Relaxed structures: Ag3CuI4

Biaxial strain was applied to Ag3CuI4 in the (110) plane. Positive strain is tensile. The atoms and the rest of the lattice relaxed, so that the only stress is the imposed one.

Ag3CuI4 (P-43m), +0.8% biaxial strain in the (110) plane, relaxed in PBE (VASP):
{"group": "Cmm2", "cell": {"a": 9.092, "b": 9.246, "c": 6.538}, "sites": [["Ag", "2a", 0, 0, 0.4962], ["Ag", "4c", 0.25, 0.25, 0.9979], ["Cu", "2b", 0, 0.5, 0.5], ["I", "4d", 0.2364, 0.5, 0.7378], ["I", "4e", 0, 0.2649, 0.2662]]}

Ag3CuI4 (P-43m), +1.6% biaxial strain in the (110) plane, relaxed in PBE (VASP):
{"group": "Cmm2", "cell": {"a": 9.016, "b": 9.319, "c": 6.59}, "sites": [["Ag", "2a", 0, 0, 0.4924], ["Ag", "4c", 0.25, 0.25, 0.9961], ["Cu", "2b", 0, 0.5, 0.5], ["I", "4d", 0.237, 0.5, 0.7396], ["I", "4e", 0, 0.2655, 0.2681]]}

Ag3CuI4 (P-43m), +2.4% biaxial strain in the (110) plane, relaxed in PBE (VASP):
{"group": "Cmm2", "cell": {"a": 8.941, "b": 9.392, "c": 6.641}, "sites": [["Ag", "2a", 0, 0, 0.489], ["Ag", "4c", 0.25, 0.25, 0.9943], ["Cu", "2b", 0, 0.5, 0.5002], ["I", "4d", 0.2376, 0.5, 0.7413], ["I", "4e", 0, 0.2661, 0.2698]]}

Ag3CuI4 (P-43m), +2.4% biaxial strain in the (110) plane, other dimensions held, relaxed in PBE (VASP):
{"group": "Cmm2", "cell": {"a": 9.172, "b": 9.392, "c": 6.641}, "sites": [["Ag", "2a", 0, 0, 0.4959], ["Ag", "4c", 0.25, 0.25, 0.9974], ["Cu", "2b", 0, 0.5, 0.4996], ["I", "4d", 0.2361, 0.5, 0.7379], ["I", "4e", 0, 0.2652, 0.2669]]}
